Relaxed surfaces of P3N5 (P21/c)

Miller indices refer to the conventional cell with roughly a = 9.3 Å, b = 4.7 Å, c = 8.3 Å, beta = 104.2°. A slab's termination, or an adsorbate's site, needn't be the most stable one. Unless it was free, the lattice is the bulk crystal's, which may come from another functional.

A (100) slab (40 N and 24 P atoms), relaxed in r2SCAN:
64
Lattice="4.8843 0 0 0 8.3656 0 0 0 30.0293" pbc="T T F"
N 2.488 1.945 7.104
N 4.839 6.128 7.104
N 0.376 3.508 7.178
N 2.066 7.691 7.178
P 1.914 3.345 7.307
P 0.528 7.527 7.307
N 4.494 0.379 7.552
N 2.833 4.562 7.552
P 2.911 0.575 7.725
P 4.415 4.758 7.725
N 2.584 0.625 9.392
N 4.742 4.808 9.392
N 0.685 2.314 10.313
N 1.758 6.496 10.313
P 2.175 1.849 10.482
P 4.607 3.531 10.525
P 0.267 6.032 10.482
P 2.719 7.713 10.525
N 3.111 3.087 10.646
N 4.215 7.27 10.646
N 2.346 0.583 11.656
N 0.096 4.766 11.656
P 2.017 0.939 13.26
N 0.469 1.24 13.295
P 0.425 5.122 13.26
N 1.973 5.423 13.295
N 2.919 2.139 13.756
N 4.407 6.322 13.756
P 4.444 2.208 14.111
P 2.883 6.39 14.111
N 0.12 3.789 14.211
N 2.322 7.971 14.211
N 4.764 2.187 15.818
N 2.562 6.37 15.818
P 0.441 3.768 15.918
P 2.002 7.951 15.918
N 1.965 3.837 16.273
N 0.477 8.02 16.273
N 2.911 0.553 16.734
N 4.415 4.736 16.734
P 4.459 0.854 16.769
P 2.867 5.037 16.769
N 4.788 1.21 18.374
N 2.538 5.393 18.374
N 1.773 2.889 19.383
N 0.669 7.071 19.383
P 0.277 2.445 19.504
P 2.709 4.127 19.548
P 2.165 6.628 19.504
P 4.617 8.31 19.548
N 4.2 3.662 19.716
N 3.127 7.845 19.716
N 0.142 1.168 20.637
N 2.3 5.351 20.637
P 0.469 1.218 22.305
P 1.973 5.4 22.305
N 2.051 1.414 22.478
N 0.391 5.596 22.478
P 2.97 2.631 22.723
P 4.356 6.814 22.723
N 4.508 2.468 22.851
N 2.397 4.03 22.925
N 2.819 6.65 22.851
N 0.045 8.213 22.925
